Relaxed structures from a DFT study of an adatom of Al on free-standing monolayer 1T-PtSe2

They can include metastable forms and reference structures, such as a clean host or a free molecule. Learned potentials proposed many of the starting structures, and made any amorphous part.

A slab (AlPt25Se50, charge +1), relaxed in HSE06:
76
Lattice="18.4601 0 0 -9.23 15.9869 0 0 0 19" pbc="T T F"
Se 3.691 4.263 7.435
Se 7.385 4.259 7.407
Se 11.078 4.263 7.436
Se 5.535 7.463 7.407
Se 9.235 7.463 7.408
Se 7.384 10.659 7.436
Se 5.523 1.047 7.466
Se 9.246 1.048 7.466
Se -1.846 7.457 7.509
Se 1.823 7.457 7.466
Se 12.946 7.457 7.466
Se -3.683 10.663 7.492
Se -0.008 10.663 7.492
Se 3.684 10.68 7.466
Se 11.085 10.681 7.466
Se -1.846 13.846 7.492
Se -5.541 13.858 7.509
Se 1.85 13.857 7.509
Se 1.795 1.033 7.559
Se 12.974 1.033 7.56
Se 16.614 1.066 7.642
Se -0.054 4.235 7.559
Se 14.823 4.234 7.56
Se 5.536 13.916 7.559
Se 9.233 13.917 7.559
Pt 5.545 3.202 8.735
Pt 9.225 3.201 8.736
Pt 3.699 6.398 8.735
Pt 7.385 6.395 8.708
Pt 11.07 6.398 8.736
Pt 5.539 9.585 8.735
Pt 9.23 9.585 8.735
Pt 3.696 -0.001 8.812
Pt 7.384 0.001 8.773
Pt 11.073 -0.001 8.812
Pt 1.875 3.214 8.787
Pt 12.895 3.214 8.788
Pt -3.692 6.398 8.812
Pt 0.001 6.398 8.812
Pt -5.538 9.592 8.773
Pt -1.846 9.594 8.801
Pt 1.847 9.592 8.773
Pt -7.381 12.787 8.812
Pt -3.69 12.789 8.801
Pt -0.001 12.789 8.801
Pt 3.69 12.787 8.812
Pt 7.385 12.757 8.787
Pt -1.845 3.205 8.945
Pt -9.224 15.984 8.945
Pt 5.532 15.983 8.945
Se 7.384 2.151 10.045
Se 5.553 5.338 10.026
Se 9.216 5.337 10.026
Se 3.71 8.517 10.045
Se 7.385 8.51 10.026
Se 11.059 8.517 10.045
Se 3.723 2.158 10.076
Se 11.046 2.158 10.078
Se 1.884 5.342 10.077
Se 12.885 5.342 10.077
Se -3.706 8.532 10.094
Se 0.015 8.532 10.094
Se -5.54 11.709 10.094
Se -1.846 11.724 10.104
Se 1.849 11.709 10.093
Se 5.546 11.685 10.077
Se 9.223 11.685 10.077
Se -3.68 14.931 10.093
Se -0.012 14.931 10.094
Se -1.845 5.378 10.166
Se -7.341 14.897 10.166
Se 3.649 14.896 10.166
Se 0.084 2.18 10.257
Se 14.687 2.179 10.257
Se 7.384 14.826 10.257
Al 16.616 1.066 11.593

A slab (AlPt25Se50, charge -1), relaxed in r2SCAN+rVV10:
76
Lattice="18.4222 0 0 -9.2111 15.9541 0 0 0 19" pbc="T T F"
Se 16.287 1.234 7.57
Se 9.187 1.077 7.744
Se 12.818 1.08 7.7
Se 10.984 4.296 7.716
Se 14.685 4.316 7.7
Se 12.873 7.461 7.744
Se 0.019 4.211 7.817
Se 3.673 4.229 7.829
Se 7.337 4.262 7.78
Se -1.834 7.444 7.775
Se 1.85 7.432 7.787
Se 5.519 7.451 7.788
Se 9.189 7.471 7.78
Se 0.014 10.63 7.79
Se 3.701 10.639 7.787
Se -3.674 10.653 7.839
Se 7.387 10.66 7.828
Se -1.85 13.812 7.839
Se 1.848 13.823 7.774
Se 5.574 13.834 7.816
Se 5.474 1.037 7.871
Se 11.052 10.697 7.87
Se 1.882 0.968 7.994
Se -5.507 13.817 7.994
Se 9.315 13.842 7.993
Pt 12.855 3.216 9.014
Pt 11.033 0.01 9.074
Pt 14.662 0.056 9.062
Pt 18.293 0.076 9.053
Pt 9.188 3.201 9.078
Pt 16.494 3.231 9.062
Pt 0.002 6.367 9.108
Pt 3.683 6.375 9.123
Pt 7.358 6.389 9.108
Pt 11.034 6.398 9.078
Pt 14.72 6.397 9.074
Pt -5.514 9.566 9.138
Pt -1.822 9.559 9.122
Pt 1.856 9.566 9.108
Pt 5.533 9.579 9.123
Pt 0.024 12.755 9.122
Pt 3.699 12.772 9.107
Pt -1.829 15.949 9.138
Pt 1.862 3.168 9.191
Pt 5.515 3.183 9.158
Pt 9.213 9.589 9.157
Pt -3.638 12.738 9.229
Pt 7.4 12.76 9.19
Pt -7.306 12.722 9.341
Pt -5.458 15.922 9.342
Se 7.388 2.128 10.447
Se 11.042 2.146 10.372
Se 14.655 2.176 10.361
Se -1.87 5.339 10.422
Se 9.206 5.322 10.413
Se 12.875 5.32 10.372
Se -3.668 8.492 10.441
Se 0.018 8.493 10.431
Se 3.691 8.506 10.437
Se 7.365 8.503 10.45
Se 11.063 8.494 10.447
Se 1.866 11.694 10.431
Se 0.024 14.886 10.441
Se 3.653 14.906 10.421
Se -0.074 2.178 10.481
Se 1.838 5.332 10.457
Se 5.531 5.326 10.45
Se -1.769 11.659 10.485
Se 5.514 11.698 10.456
Se 7.289 14.931 10.481
Se 3.706 2.156 10.564
Se -5.434 11.608 10.576
Se 9.198 11.669 10.563
Se -3.557 14.858 10.577
Se -6.786 14.555 11.006
Al -8.861 15.753 11.43

A slab (AlPt25Se50, charge -1), relaxed in HSE06:
76
Lattice="18.4601 0 0 -9.23 15.9869 0 0 0 19" pbc="T T F"
Se 16.3 1.248 7.498
Se 14.718 4.317 7.65
Se 9.21 1.083 7.688
Se 12.85 1.083 7.65
Se 7.351 4.271 7.733
Se 11.012 4.3 7.669
Se 1.856 7.447 7.727
Se -1.841 7.458 7.712
Se 5.533 7.464 7.737
Se 9.207 7.486 7.733
Se 12.897 7.469 7.688
Se 0.013 10.651 7.724
Se 3.709 10.656 7.727
Se 1.851 13.853 7.713
Se 5.491 1.048 7.806
Se 0.02 4.229 7.754
Se 3.682 4.236 7.779
Se -3.684 10.671 7.771
Se 7.403 10.681 7.779
Se 11.068 10.708 7.805
Se -1.853 13.842 7.771
Se 5.578 13.856 7.755
Se -5.521 13.846 7.924
Se 1.877 0.968 7.955
Se 9.331 13.878 7.954
Pt 12.882 3.221 8.943
Pt 11.055 0.009 8.996
Pt 14.693 0.048 8.979
Pt 9.209 3.207 9.006
Pt 16.536 3.239 8.978
Pt 0.001 6.384 9.024
Pt 3.69 6.389 9.047
Pt 7.373 6.401 9.039
Pt 11.058 6.408 9.006
Pt 14.75 6.409 8.996
Pt -1.828 9.579 9.034
Pt 1.858 9.586 9.025
Pt 5.542 9.597 9.047
Pt 0.021 12.781 9.034
Pt 3.702 12.795 9.025
Pt 18.358 0.059 9.065
Pt 1.854 3.178 9.114
Pt 5.528 3.191 9.083
Pt -5.526 9.582 9.051
Pt 9.231 9.604 9.083
Pt -3.647 12.764 9.135
Pt 7.405 12.792 9.114
Pt -1.831 15.982 9.052
Pt -7.317 12.745 9.253
Pt -5.466 15.951 9.253
Se 7.403 2.128 10.348
Se 11.066 2.145 10.278
Se 14.695 2.175 10.253
Se 9.226 5.332 10.322
Se 12.905 5.331 10.278
Se -1.87 5.357 10.321
Se -3.676 8.515 10.335
Se 0.015 8.514 10.324
Se 3.694 8.526 10.337
Se 11.089 8.512 10.348
Se 1.864 11.718 10.324
Se 0.018 14.913 10.336
Se 3.656 14.928 10.322
Se -0.089 2.195 10.362
Se 1.838 5.349 10.356
Se 5.539 5.338 10.358
Se 7.378 8.521 10.357
Se -1.778 11.684 10.373
Se 5.517 11.721 10.356
Se 7.286 14.967 10.362
Se 3.712 2.158 10.456
Se -5.447 11.632 10.459
Se 9.218 11.693 10.456
Se -3.567 14.889 10.46
Se -6.77 14.567 10.892
Al -8.855 15.771 11.502

A slab (AlPt25Se50, charge -2, net moment 1 μB), relaxed in r2SCAN+rVV10:
76
Lattice="18.4222 0 0 -9.2111 15.9541 0 0 0 19" pbc="T T F"
Se 16.311 1.22 7.593
Se 12.754 1.112 7.682
Se 10.97 4.303 7.739
Se 14.627 4.353 7.682
Se 9.177 1.08 7.781
Se 7.33 4.265 7.826
Se -1.827 7.437 7.814
Se 1.854 7.427 7.844
Se 5.515 7.453 7.848
Se 9.183 7.475 7.826
Se 12.865 7.468 7.781
Se 0.02 10.625 7.835
Se 3.707 10.636 7.844
Se 1.858 13.819 7.814
Se 5.469 1.044 7.925
Se 0.039 4.192 7.873
Se 3.663 4.221 7.893
Se -3.674 10.651 7.888
Se 7.389 10.673 7.894
Se 11.042 10.696 7.925
Se -1.849 13.812 7.888
Se 5.601 13.825 7.874
Se 1.894 0.965 8.052
Se -5.502 13.814 8.061
Se 9.323 13.833 8.054
Pt 12.847 3.22 9.031
Pt 11.033 0.013 9.102
Pt 14.661 0.065 9.068
Pt 18.262 0.094 9.06
Pt 9.183 3.203 9.116
Pt 16.486 3.226 9.068
Pt 11.03 6.401 9.116
Pt 14.717 6.394 9.102
Pt 5.513 3.182 9.219
Pt 0.003 6.354 9.155
Pt 3.681 6.372 9.185
Pt 7.354 6.391 9.161
Pt -5.514 9.57 9.188
Pt -1.818 9.552 9.165
Pt 1.859 9.564 9.161
Pt 5.535 9.582 9.185
Pt 9.213 9.59 9.219
Pt 0.03 12.754 9.165
Pt 3.711 12.776 9.155
Pt -1.834 15.946 9.188
Pt 1.87 3.151 9.269
Pt -3.63 12.733 9.284
Pt 7.418 12.761 9.27
Pt -7.295 12.718 9.407
Pt -5.45 15.914 9.407
Se 11.042 2.146 10.4
Se 14.644 2.182 10.363
Se -1.882 5.317 10.438
Se 12.875 5.32 10.4
Se 3.666 14.927 10.438
Se 7.393 2.119 10.499
Se 1.834 5.326 10.519
Se 5.531 5.324 10.51
Se 9.207 5.321 10.453
Se -3.662 8.48 10.482
Se 0.017 8.486 10.477
Se 3.688 8.508 10.497
Se 7.367 8.504 10.51
Se 11.073 8.493 10.499
Se -1.757 11.652 10.53
Se 1.871 11.698 10.477
Se 5.516 11.704 10.519
Se 0.037 14.887 10.482
Se 3.713 2.14 10.638
Se -0.051 2.155 10.581
Se -5.419 11.604 10.641
Se 9.216 11.669 10.639
Se -3.547 14.846 10.641
Se 7.32 14.922 10.583
Se -6.805 14.566 11.091
Al -8.853 15.747 11.407

A slab (AlPt25Se50, charge -2, net moment 3 μB), relaxed in r2SCAN+rVV10:
76
Lattice="18.4222 0 0 -9.2111 15.9541 0 0 0 19" pbc="T T F"
Se 12.624 1.2 7.759
Se 5.521 1.079 7.922
Se 9.17 1.061 7.892
Se 3.704 4.272 7.949
Se 7.327 4.288 7.896
Se 11.047 4.278 7.892
Se 9.193 7.441 7.919
Se 12.899 7.428 7.927
Se -3.662 10.61 7.945
Se -1.832 13.815 7.931
Se 14.785 4.192 8.039
Se 0.079 4.268 8.008
Se -1.821 7.419 7.977
Se 1.85 7.436 7.987
Se 5.529 7.478 7.97
Se 0.03 10.619 7.956
Se 3.724 10.638 8.005
Se 11.069 10.621 7.978
Se 7.365 10.695 8.05
Se -5.518 13.803 7.984
Se 1.882 13.809 7.966
Se 1.785 1.049 8.088
Se 9.239 13.687 8.056
Se 16.6 1.021 8.217
Se 5.635 13.886 8.192
Pt 11.01 0.006 9.245
Pt 9.193 3.196 9.201
Pt 11.048 6.377 9.244
Pt -1.853 15.951 9.244
Pt 5.523 3.193 9.264
Pt 12.844 3.2 9.265
Pt -3.68 6.373 9.289
Pt 0.012 6.376 9.33
Pt 3.688 6.376 9.3
Pt 7.364 6.384 9.267
Pt -5.498 9.54 9.275
Pt -1.82 9.558 9.28
Pt 1.862 9.574 9.304
Pt 5.539 9.582 9.349
Pt 9.23 9.554 9.295
Pt -3.654 12.74 9.275
Pt 0.015 12.756 9.268
Pt -5.488 15.938 9.302
Pt 14.571 0.043 9.382
Pt 1.847 3.182 9.367
Pt -7.312 12.714 9.36
Pt 3.701 12.767 9.351
Pt -1.836 3.247 9.455
Pt 7.436 12.74 9.504
Pt -9.066 15.839 9.515
Se 3.721 2.109 10.632
Se 7.376 2.123 10.556
Se 10.997 2.131 10.55
Se 5.538 5.309 10.602
Se 9.21 5.301 10.555
Se 12.881 5.327 10.598
Se -3.661 8.502 10.608
Se 0.013 8.521 10.631
Se 3.686 8.499 10.642
Se 7.396 8.489 10.629
Se 11.078 8.483 10.597
Se -5.447 11.645 10.637
Se -1.817 11.688 10.595
Se 1.828 11.701 10.628
Se -3.648 14.859 10.609
Se -0.022 14.881 10.59
Se 3.586 14.917 10.632
Al 16.469 0.799 10.734
Se 1.86 5.318 10.653
Se -1.846 5.377 10.671
Se 9.312 11.603 10.717
Se 5.509 11.69 10.73
Se -7.201 14.812 10.716
Se 14.35 2.009 10.971
Se -0.12 2.351 11.098
Se 7.99 14.526 11.241

A slab (AlPt25Se50, charge -2, net moment 3 μB), relaxed in HSE06:
76
Lattice="18.4601 0 0 -9.23 15.9869 0 0 0 19" pbc="T T F"
Se 12.614 1.238 7.75
Se 3.793 4.347 7.836
Se 5.528 1.09 7.864
Se 9.188 1.077 7.855
Se 7.373 4.32 7.853
Se 11.119 4.287 7.915
Se 12.929 7.447 7.935
Se 1.855 7.457 7.94
Se 5.561 7.521 7.938
Se 9.237 7.475 7.917
Se -3.681 10.634 7.918
Se 0.021 10.639 7.912
Se -5.546 13.833 7.948
Se -1.846 13.848 7.883
Se 1.875 13.845 7.928
Se 0.069 4.269 7.997
Se -1.837 7.433 7.96
Se 3.736 10.656 7.968
Se 11.087 10.652 7.97
Se 9.241 13.72 8.047
Se 1.767 1.057 8.06
Se 14.812 4.202 8.071
Se 7.385 10.746 8.054
Se 5.641 13.909 8.179
Se 16.6 1.051 8.282
Pt 7.365 0.005 9.172
Pt 11.007 0.008 9.198
Pt 5.548 3.218 9.172
Pt 9.214 3.212 9.151
Pt 3.712 6.408 9.221
Pt 7.39 6.412 9.217
Pt 11.079 6.399 9.233
Pt -5.514 9.574 9.244
Pt -1.829 9.584 9.227
Pt 1.86 9.593 9.238
Pt -3.67 12.776 9.214
Pt 0.003 12.784 9.2
Pt -5.507 15.983 9.229
Pt 1.876 3.202 9.269
Pt 12.869 3.199 9.288
Pt -3.685 6.395 9.277
Pt 0.02 6.395 9.274
Pt 5.552 9.614 9.308
Pt 9.251 9.587 9.271
Pt -7.334 12.755 9.32
Pt 3.693 12.79 9.295
Pt 14.557 0.021 9.384
Pt -1.847 3.275 9.477
Pt 7.444 12.781 9.489
Pt -9.101 15.914 9.51
Se 3.74 2.136 10.51
Se 7.384 2.135 10.46
Se 10.985 2.129 10.499
Se 1.892 5.332 10.541
Se 5.554 5.328 10.507
Se 9.224 5.314 10.499
Se -1.827 11.722 10.511
Se 1.815 11.72 10.538
Se -3.661 14.903 10.515
Se -0.051 14.905 10.508
Se -1.837 5.422 10.629
Se 12.913 5.353 10.583
Se -3.666 8.541 10.553
Se 0.013 8.549 10.551
Se 3.686 8.522 10.563
Se 7.409 8.514 10.575
Se 11.101 8.519 10.555
Se -5.458 11.691 10.571
Se -7.215 14.869 10.636
Se 3.541 14.913 10.572
Se 9.328 11.644 10.667
Se 5.5 11.722 10.674
Al 16.41 0.803 10.77
Se 14.204 1.899 11.013
Se -0.319 2.33 11.25
Se 8.015 14.57 11.194

A slab (AlPt25Se50, net moment 1 μB), relaxed in r2SCAN+rVV10:
76
Lattice="18.4222 0 0 -9.2111 15.9541 0 0 0 19" pbc="T T F"
Pt 9.033 15.855 7.947
Se 16.321 1.327 8.011
Se 9.311 13.476 8.014
Se 1.951 1.125 8.098
Se 5.49 1.038 8.246
Se 9.202 1.06 8.234
Se 12.902 1.074 8.239
Se 3.644 4.235 8.245
Se 7.351 4.244 8.233
Se 11.047 4.262 8.245
Se 5.519 7.439 8.234
Se 9.215 7.436 8.245
Se 3.691 10.64 8.237
Se 7.381 10.638 8.239
Se 1.849 13.831 8.237
Se 5.566 13.85 8.23
Se -0.022 4.269 8.277
Se 14.738 4.301 8.284
Se 1.83 7.446 8.263
Se -1.845 7.455 8.305
Se 12.905 7.451 8.291
Se -3.677 10.629 8.306
Se 0 10.636 8.271
Se 11.094 10.614 8.285
Se -5.525 13.8 8.278
Se -1.847 13.816 8.264
Pt 14.75 0.031 9.549
Pt 7.402 12.759 9.549
Pt 11.056 0.006 9.558
Pt -1.869 3.234 9.604
Pt 1.815 3.169 9.572
Pt 5.505 3.178 9.556
Pt 9.199 3.188 9.56
Pt 12.887 3.203 9.572
Pt -3.685 6.4 9.633
Pt 0.002 6.39 9.613
Pt 3.677 6.373 9.567
Pt 7.36 6.373 9.559
Pt 11.048 6.379 9.587
Pt -5.512 9.563 9.633
Pt -1.828 9.58 9.624
Pt 1.854 9.58 9.58
Pt 5.534 9.572 9.557
Pt 9.217 9.56 9.572
Pt -7.344 12.72 9.606
Pt -3.676 12.761 9.614
Pt 0.013 12.77 9.581
Pt 3.705 12.776 9.551
Pt -5.558 15.941 9.573
Pt -1.854 15.952 9.568
Al 9.197 15.946 10.287
Se 3.662 2.115 10.885
Se 7.353 2.129 10.88
Se 11.043 2.13 10.883
Se 14.718 2.138 10.904
Se 1.85 5.309 10.911
Se 5.52 5.304 10.879
Se 9.195 5.309 10.891
Se 12.879 5.315 10.924
Se 0.027 8.521 10.932
Se 3.698 8.508 10.891
Se 7.366 8.499 10.882
Se 11.042 8.497 10.924
Se -1.817 11.717 10.933
Se 1.872 11.717 10.891
Se 5.542 11.706 10.874
Se 9.21 11.678 10.904
Se -3.688 14.901 10.913
Se 0.006 14.903 10.892
Se 3.697 14.901 10.875
Se -1.835 5.347 10.968
Se -3.664 8.521 10.97
Se -5.498 11.691 10.969
Se 7.221 14.806 11.035
Se -0.026 2.28 11.052
Se -7.25 14.792 11.053

A slab (AlPt25Se50, net moment 1 μB), relaxed in HSE06:
76
Lattice="18.4601 0 0 -9.23 15.9869 0 0 0 19" pbc="T T F"
Pt 9.041 15.879 7.947
Se 16.349 1.337 8.047
Se 9.333 13.492 8.047
Se 1.947 1.123 8.144
Se 5.5 1.04 8.285
Se 9.22 1.062 8.275
Se 12.928 1.077 8.276
Se 3.651 4.243 8.285
Se -0.022 4.281 8.32
Se 7.366 4.253 8.273
Se 11.069 4.271 8.285
Se 14.77 4.308 8.324
Se -1.848 7.471 8.349
Se 1.833 7.463 8.306
Se 5.53 7.454 8.275
Se 9.234 7.451 8.285
Se 12.932 7.467 8.332
Se 11.116 10.638 8.325
Se -3.684 10.651 8.349
Se 0 10.658 8.315
Se 3.698 10.662 8.279
Se 7.397 10.658 8.276
Se -5.534 13.828 8.321
Se -1.851 13.844 8.307
Se 1.852 13.859 8.279
Se 5.574 13.876 8.266
Pt 11.079 0.007 9.576
Pt 14.779 0.031 9.563
Pt -1.87 3.242 9.625
Pt 1.817 3.179 9.594
Pt 5.515 3.185 9.575
Pt 9.218 3.195 9.578
Pt 12.914 3.209 9.59
Pt 0.002 6.404 9.635
Pt 3.684 6.385 9.586
Pt 7.376 6.386 9.577
Pt 11.071 6.392 9.605
Pt -1.832 9.6 9.646
Pt 1.858 9.6 9.601
Pt 5.545 9.592 9.576
Pt 9.236 9.58 9.59
Pt -7.357 12.746 9.625
Pt -3.683 12.787 9.635
Pt 0.012 12.797 9.601
Pt 3.713 12.802 9.569
Pt 7.416 12.784 9.562
Pt -5.569 15.971 9.595
Pt -1.858 15.985 9.587
Pt -3.693 6.412 9.653
Pt -5.523 9.583 9.653
Al 9.224 15.984 10.283
Se 3.67 2.119 10.883
Se 7.368 2.133 10.876
Se 11.067 2.135 10.879
Se 14.749 2.14 10.897
Se 1.854 5.317 10.908
Se 5.531 5.315 10.876
Se 9.214 5.32 10.887
Se 12.906 5.325 10.92
Se 0.027 8.54 10.932
Se 3.706 8.524 10.888
Se 7.382 8.517 10.878
Se 11.064 8.515 10.92
Se -1.821 11.741 10.932
Se 1.877 11.742 10.889
Se 5.558 11.733 10.869
Se 9.228 11.704 10.897
Se -3.699 14.934 10.909
Se 0.005 14.935 10.889
Se 3.71 14.934 10.869
Se -1.84 5.356 10.966
Se -3.673 8.538 10.968
Se -5.512 11.716 10.966
Se 7.24 14.838 11.022
Se -0.026 2.287 11.053
Se -7.263 14.821 11.053

A slab (AlPt25Se50, charge +2, net moment 1 μB), relaxed in HSE06:
76
Lattice="18.4601 0 0 -9.23 15.9869 0 0 0 19" pbc="T T F"
Se 7.372 4.256 7.42
Se 11.089 4.256 7.42
Se 9.23 7.475 7.42
Se 5.499 1.034 7.52
Se 9.23 1.04 7.461
Se 12.961 1.034 7.52
Se 3.645 4.246 7.52
Se 14.816 4.246 7.52
Se -1.826 7.459 7.526
Se 1.827 7.459 7.526
Se 5.516 7.474 7.461
Se 12.945 7.474 7.461
Se -3.683 10.676 7.526
Se 0 10.658 7.535
Se 3.684 10.676 7.526
Se 7.376 10.708 7.52
Se 11.085 10.708 7.52
Se -1.857 13.839 7.526
Se 1.857 13.839 7.526
Se 1.847 1.067 7.564
Se 16.613 1.067 7.564
Se 0 4.237 7.584
Se -5.56 13.869 7.584
Se 5.561 13.869 7.584
Se 9.23 13.854 7.564
Pt 9.23 3.199 8.727
Pt 7.386 6.394 8.727
Pt 11.075 6.394 8.727
Pt 0 0 8.849
Pt 7.388 0.002 8.796
Pt 11.073 0.002 8.796
Pt 5.552 3.206 8.768
Pt 12.908 3.206 8.768
Pt -3.695 6.397 8.796
Pt 3.696 6.397 8.796
Pt -5.538 9.588 8.796
Pt -1.845 9.593 8.829
Pt 1.846 9.593 8.829
Pt 5.538 9.588 8.796
Pt 9.23 9.576 8.768
Pt 0 12.789 8.829
Pt 3.713 0.029 8.887
Pt 14.748 0.029 8.887
Pt 1.881 3.201 8.887
Pt 16.579 3.201 8.887
Pt 0 6.394 8.853
Pt -3.692 12.79 8.853
Pt 3.693 12.79 8.853
Pt 7.399 12.758 8.887
Pt 11.062 12.758 8.887
Se 9.23 5.329 10.02
Se 7.404 2.159 10.062
Se 11.057 2.159 10.062
Se 5.572 5.332 10.062
Se 12.889 5.332 10.062
Se -3.712 8.515 10.101
Se 0 8.529 10.138
Se 3.713 8.515 10.101
Se 7.399 8.496 10.062
Se 11.062 8.496 10.062
Se -1.843 11.723 10.138
Se 1.844 11.723 10.138
Se 0 14.945 10.101
Se 0 2.146 10.242
Se 3.758 2.17 10.159
Se 14.702 2.17 10.159
Se -1.873 5.347 10.153
Se 1.873 5.347 10.153
Se 9.23 11.648 10.159
Se -5.536 11.692 10.153
Se 5.537 11.692 10.153
Se -7.371 14.914 10.242
Se -3.663 14.936 10.153
Se 3.663 14.936 10.153
Se 7.372 14.914 10.242
Al 0.001 0 11.58

A slab (AlPt25Se50, charge +1), relaxed in HSE06:
76
Lattice="18.4601 0 0 -9.23 15.9869 0 0 0 19" pbc="T T F"
Se 12.647 1.431 7.913
Se 5.731 13.412 7.915
Se 1.835 13.833 7.993
Se 9.151 1.118 8.109
Se 16.701 1.101 8.124
Se 3.712 10.54 8.109
Se 0 10.62 8.149
Se -1.866 13.851 8.149
Pt 5.053 15.691 8.134
Se 1.829 1.032 8.217
Se 5.518 1.057 8.175
Se -0.024 4.241 8.217
Se 3.681 4.241 8.173
Se 7.38 4.282 8.177
Se 11.1 4.325 8.239
Se 1.842 7.424 8.174
Se 5.566 7.424 8.177
Se -1.854 7.456 8.244
Se -3.686 10.646 8.249
Se 7.463 10.625 8.24
Se -5.532 13.827 8.245
Se 14.777 4.309 8.279
Se 9.267 7.466 8.258
Se 12.945 7.473 8.302
Se 11.112 10.649 8.302
Se 9.287 13.817 8.281
Pt 11.029 0.066 9.285
Pt 3.739 12.693 9.286
Pt 0.023 12.787 9.393
Pt 7.38 0.003 9.453
Pt 1.85 3.184 9.496
Pt 5.536 3.192 9.474
Pt 9.216 3.217 9.471
Pt 0.012 6.385 9.513
Pt 3.7 6.373 9.474
Pt 7.395 6.386 9.517
Pt 5.561 9.547 9.472
Pt -1.818 9.595 9.524
Pt 1.86 9.564 9.452
Pt -3.662 12.789 9.525
Pt -5.527 15.979 9.514
Pt -1.84 3.229 9.564
Pt 12.908 3.264 9.558
Pt -3.671 6.416 9.599
Pt 11.09 6.414 9.589
Pt -5.504 9.596 9.601
Pt 9.267 9.572 9.589
Pt 7.448 12.72 9.559
Pt -7.341 12.774 9.6
Pt -9.186 15.953 9.565
Al 15.414 0.357 10.114
Se 3.857 15.001 10.166
Se 11.041 2.098 10.743
Se 5.505 11.687 10.744
Se 1.89 11.754 10.676
Se 0.062 14.921 10.676
Se 0.028 2.133 10.846
Se 3.704 2.135 10.794
Se 7.385 2.13 10.766
Se 1.869 5.315 10.794
Se 5.537 5.313 10.79
Se 9.223 5.312 10.838
Se 0.039 8.527 10.803
Se 3.704 8.505 10.766
Se 7.379 8.505 10.838
Se -1.769 11.752 10.783
Se -3.659 14.931 10.804
Se -1.8 5.335 10.859
Se 12.933 5.357 10.92
Se 11.106 8.527 10.915
Se -3.638 8.551 10.89
Se -5.476 11.734 10.891
Se 9.273 11.695 10.921
Se -7.343 14.935 10.861
Se 14.753 2.401 11.086
Se 7.623 14.75 11.087

A slab (AlPt25Se50, charge +1), relaxed in HSE06:
76
Lattice="18.4601 0 0 -9.23 15.9869 0 0 0 19" pbc="T T F"
Se 7.379 4.26 7.247
Se 11.082 4.26 7.247
Se 9.23 7.467 7.247
Se 1.833 1.059 7.339
Se 5.519 1.05 7.295
Se 9.231 1.054 7.266
Se 12.942 1.051 7.295
Se 16.628 1.058 7.34
Se 0 4.253 7.331
Se 3.669 4.255 7.296
Se 14.791 4.255 7.296
Se -1.835 7.461 7.301
Se 1.836 7.462 7.302
Se 5.528 7.467 7.266
Se 12.933 7.467 7.266
Se -3.686 10.667 7.301
Se 0.001 10.658 7.308
Se 3.687 10.667 7.302
Se 7.381 10.683 7.296
Se 11.08 10.683 7.295
Se -1.85 13.846 7.301
Se 1.851 13.846 7.302
Se -5.546 13.861 7.329
Se 5.547 13.861 7.33
Se 9.23 13.871 7.339
Pt 3.705 0.012 8.633
Pt 7.387 0.001 8.586
Pt 11.074 0.001 8.586
Pt 14.756 0.013 8.633
Pt 1.864 3.202 8.633
Pt 5.545 3.201 8.573
Pt 9.23 3.199 8.552
Pt 12.916 3.201 8.573
Pt 16.597 3.202 8.634
Pt -3.694 6.397 8.586
Pt 0 6.396 8.617
Pt 3.695 6.397 8.587
Pt 7.385 6.394 8.552
Pt 11.075 6.394 8.551
Pt -5.537 9.59 8.586
Pt -1.845 9.592 8.606
Pt 1.846 9.593 8.607
Pt 5.538 9.59 8.587
Pt 9.231 9.585 8.573
Pt -3.69 12.789 8.616
Pt 0.001 12.789 8.606
Pt 3.691 12.789 8.618
Pt 7.389 12.773 8.633
Pt 11.072 12.773 8.633
Pt 0.001 0 8.658
Se 9.231 5.329 9.85
Se 7.394 2.146 9.87
Se 11.067 2.146 9.87
Se 3.727 2.152 9.921
Se 14.733 2.152 9.922
Se -1.861 5.341 9.916
Se 1.862 5.341 9.916
Se 5.555 5.331 9.87
Se 12.906 5.331 9.87
Se -3.703 8.52 9.891
Se 0 8.528 9.912
Se 3.704 8.52 9.892
Se 7.392 8.511 9.87
Se 11.07 8.511 9.87
Se -5.535 11.705 9.916
Se -1.844 11.723 9.911
Se 1.845 11.723 9.912
Se 5.537 11.705 9.916
Se 9.231 11.684 9.921
Se -3.674 14.929 9.915
Se 0.001 14.934 9.891
Se 3.675 14.929 9.916
Se 0 2.163 9.971
Se -7.356 14.905 9.97
Se 7.357 14.906 9.972
Al -0.003 0.002 11.753
